Relaxed structures: Fd-3m MgCu2(111) on Fm-3m Au(111)

1 cell of MgCu2(111) on 3 of Au(111), with [1-10] along [1-21]; the film is strained by +2.6% and +2.6% in the plane and −1.6% along its normal. The learned potential PET-MAD placed the film on the substrate, for up to three pairs of terminations. DFT then relaxed up to 6 Å on each side of the interface, with the rest of the substrate held and the rest of the film rigid, and the same atoms of each slab alone.

The interface (15 Au, 12 Cu and 6 Mg atoms), relaxed in r2SCAN+rVV10:
33
Lattice="0 5.0357 0 -4.361 -2.5178 0 0 0 35.84" pbc="T T F"
Au -4.359 -0.842 7.024
Au -2.906 1.676 7.024
Au -1.452 4.194 7.024
Au -2.907 -0.004 9.452
Au -1.454 2.514 9.452
Au 0 5.032 9.452
Au -2.907 -1.679 11.823
Au -1.454 0.839 11.823
Au 0 3.357 11.823
Au -4.344 -0.883 14.181
Au -2.913 1.682 14.176
Au -1.406 4.208 14.181
Au -2.888 -0.007 16.446
Au -1.437 2.504 16.448
Au -4.346 2.517 17.38
Cu -2.178 -1.256 18.666
Cu -4.332 0.002 18.666
Cu -2.166 1.239 18.675
Mg -4.341 2.514 20.09
Cu -1.438 2.513 20.619
Mg -2.889 -0.003 21.091
Cu -0.702 1.255 22.581
Cu -2.893 2.52 22.582
Cu -0.707 3.777 22.581
Mg -2.893 -0.007 24.085
Cu -4.346 2.51 24.549
Mg -1.439 2.51 24.997
Cu -3.62 -1.264 26.509
Cu -1.442 -0.009 26.509
Cu -3.621 1.247 26.509
Mg -1.44 2.509 27.978
Cu -2.895 -0.005 28.469
Mg -4.348 2.509 28.831

The strained slab of Fd-3m MgCu2(111) alone (12 Cu and 6 Mg atoms), relaxed in r2SCAN+rVV10:
18
Lattice="0 5.0357 0 -4.361 -2.5178 0 0 0 23.04" pbc="T T F"
Cu -2.167 -1.23 6.499
Cu -4.312 0.009 6.5
Cu -2.174 1.236 6.508
Mg -4.338 2.522 7.701
Cu -1.436 2.515 8.357
Mg -2.883 0.007 8.838
Cu -0.7 1.258 10.289
Cu -2.892 2.523 10.289
Cu -0.703 3.784 10.291
Mg -2.891 -0.004 11.791
Cu -4.344 2.513 12.256
Mg -1.438 2.513 12.703
Cu -3.619 -1.261 14.215
Cu -1.441 -0.006 14.215
Cu -3.62 1.251 14.216
Mg -1.438 2.513 15.685
Cu -2.893 -0.002 16.175
Mg -4.346 2.513 16.538

The interface (15 Au, 12 Cu and 6 Mg atoms), relaxed in r2SCAN+rVV10:
33
Lattice="0 5.0357 0 -4.361 -2.5178 0 0 0 34.56" pbc="T T F"
Au -4.359 -0.842 6.565
Au -2.906 1.676 6.565
Au -1.452 4.194 6.565
Au -2.907 -0.004 8.993
Au -1.454 2.514 8.993
Au 0 5.032 8.993
Au -2.907 -1.679 11.364
Au -1.454 0.839 11.364
Au 0 3.357 11.364
Au -4.346 -0.84 13.722
Au -2.903 1.661 13.724
Au -1.433 4.183 13.724
Au -4.336 -2.48 16.146
Au -2.862 -0.051 16.144
Au -1.493 2.498 16.138
Mg 0 3.352 18.146
Cu -1.46 0.833 18.235
Mg -2.912 3.35 18.695
Cu -0.752 -0.404 20.297
Cu -2.895 0.834 20.3
Cu -0.745 2.074 20.299
Mg -2.918 3.35 21.739
Cu -0.01 3.355 22.257
Mg -1.468 0.826 22.736
Cu -3.651 -0.43 24.227
Cu -3.651 2.079 24.227
Cu -1.462 3.342 24.228
Mg -1.469 0.822 25.676
Cu -2.923 3.343 26.161
Mg -0.016 3.341 26.779
Cu -2.181 -0.406 28.026
Cu -0.046 0.822 28.025
Cu -2.18 2.057 28.025

The strained slab of Fd-3m MgCu2(111) alone (12 Cu and 6 Mg atoms), relaxed in r2SCAN+rVV10:
18
Lattice="0 5.0357 0 -4.361 -2.5178 0 0 0 23.04" pbc="T T F"
Mg -4.36 0.855 6.476
Cu -1.457 0.847 6.859
Mg -2.915 -1.68 7.359
Cu -0.734 -0.415 8.817
Cu -2.91 0.841 8.817
Cu -0.732 2.101 8.812
Mg -2.912 -1.675 10.307
Cu -0.005 3.36 10.775
Mg -1.467 0.828 11.242
Cu -3.648 -0.423 12.739
Cu -3.649 2.086 12.738
Cu -1.459 3.349 12.74
Mg -1.466 0.829 14.188
Cu -2.921 -1.686 14.672
Mg -0.013 3.348 15.291
Cu -2.179 -0.4 16.537
Cu -0.044 0.829 16.537
Cu -2.178 2.064 16.537

The interface (15 Au, 12 Cu and 6 Mg atoms), relaxed in r2SCAN+rVV10:
33
Lattice="0 5.0357 0 -4.361 -2.5178 0 0 0 35.84" pbc="T T F"
Au -4.359 -0.842 6.554
Au -2.906 1.676 6.554
Au -1.452 4.194 6.554
Au -2.907 -0.004 8.982
Au -1.454 2.514 8.982
Au 0 5.032 8.982
Au -2.907 -1.679 11.353
Au -1.454 0.839 11.353
Au 0 3.357 11.353
Au -2.893 1.764 13.685
Au -1.36 4.127 13.74
Au -0.073 1.609 13.759
Au -2.878 0.011 15.762
Au -1.332 1.688 17.304
Au -0.042 4.212 17.296
Mg -2.864 -1.011 18.114
Cu -2.856 1.623 19.535
Cu -0.703 0.389 19.574
Cu -0.68 2.883 19.584
Mg -2.861 -0.875 21.069
Cu -4.301 1.642 21.514
Mg -1.409 1.636 21.997
Cu -3.583 0.377 23.497
Cu -3.575 2.901 23.493
Cu -1.398 4.151 23.49
Mg -1.397 1.634 24.983
Cu -2.85 -0.88 25.477
Mg -4.304 1.634 25.894
Cu -4.301 -0.879 27.428
Cu -2.126 0.38 27.428
Cu -2.125 2.901 27.43
Mg -4.305 1.638 28.827
Cu -1.396 1.638 29.316

The strained slab of Fd-3m MgCu2(111) alone (12 Cu and 6 Mg atoms), relaxed in r2SCAN+rVV10:
18
Lattice="0 5.0357 0 -4.361 -2.5178 0 0 0 24" pbc="T T F"
Mg -2.848 -0.859 6.507
Cu -0.679 0.422 7.739
Cu -2.827 1.661 7.739
Cu -0.679 2.901 7.747
Mg -2.849 -0.856 9.309
Cu -4.301 1.664 9.697
Mg -1.397 1.657 10.194
Cu -3.576 0.403 11.684
Cu -3.578 2.918 11.683
Cu -1.394 4.179 11.684
Mg -1.397 1.658 13.166
Cu -2.851 -0.857 13.661
Mg -4.305 1.657 14.078
Cu -4.302 -0.856 15.612
Cu -2.127 0.403 15.612
Cu -2.126 2.925 15.614
Mg -4.306 1.662 17.011
Cu -1.397 1.661 17.5
